Orthorhombic TiNb3Ga4 from first principles

TiNb3Ga4 was derived from TiNb3B4 (Pmm2; itself a constructed crystal) by replacing B by Ga.

We optimised the atoms and lattice with plane-wave r2SCAN, keeping the symmetry. For comparison we relaxed it with the hybrid HSE06, PBEsol and the machine-learned potential PET-OMat-S.

Computing times, on virtual CPUs of a shared AMD EPYC server
Method | k-points | One run
r2SCAN | 12×11×4 | 2.6 min on 1 CPU
PBEsol | 12×11×4 | 94 s on 1 CPU
r2SCAN+D3(BJ)-ATM | 12×11×4 | 5.8 min on 4 CPUs
HSE06 | 10×9×3 | 3.5 min on 6 CPUs
PET-OMat-S | n/a | under 1 s on 1 CPU
One run is the wall time to compute the 8-atom cell from scratch, at fixed geometry with those k-points, plus any analysis of its bands, orbitals and charges, which differs between methods.

HSE06 tends to make a metal's bands too wide and its moments too large, so a GGA is often nearer to measurement. The density of states is a broadened average over interpolated bands, and can be 20% or more from the value at the Fermi level itself.

{"space_group": "Pmm2 (No. 25)", "abc_angstrom": [3.529, 3.746, 9.917], "angles": [90, 90, 90], "sites": [["Ga", "1a", 0, 0, 0.2744], ["Ga", "1c", 0.5, 0, 0.7796], ["Ga", "1b", 0, 0.5, 0.4342], ["Ga", "1d", 0.5, 0.5, 0.9378], ["Ti", "1a", 0, 0, 0.0113], ["Nb", "1c", 0.5, 0, 0.5118], ["Nb", "1b", 0, 0.5, 0.7012], ["Nb", "1d", 0.5, 0.5, 0.2028]]}

Property | Method and value
Formation energy (eV/atom) | r2SCAN gives −0.440, HSE06 gives −0.446, PBEsol gives −0.409, PET-OMat-S gives −0.348
Volume per atom (Å³) | r2SCAN gives 16.39, HSE06 gives 16.32, PBEsol gives 16.08, PET-OMat-S gives 16.72
Bulk modulus (GPa) | r2SCAN gives 157, PBEsol gives 160, PET-OMat-S gives 141
Density of states at E_F (states/eV per atom) | r2SCAN gives 0.38, HSE06 gives 0.31, PBEsol gives 0.40
Shear modulus (GPa) | r2SCAN gives 71, PBEsol gives 73, PET-OMat-S gives 62
Debye temperature from elasticity (K) | r2SCAN gives 398, PBEsol gives 402, PET-OMat-S gives 375

It has no band gap in r2SCAN, and the states at the Fermi level are mainly Nb d and Ti d. It has none in HSE06 either.

At 0 K, PBEsol finds no imaginary vibration at the zone centre.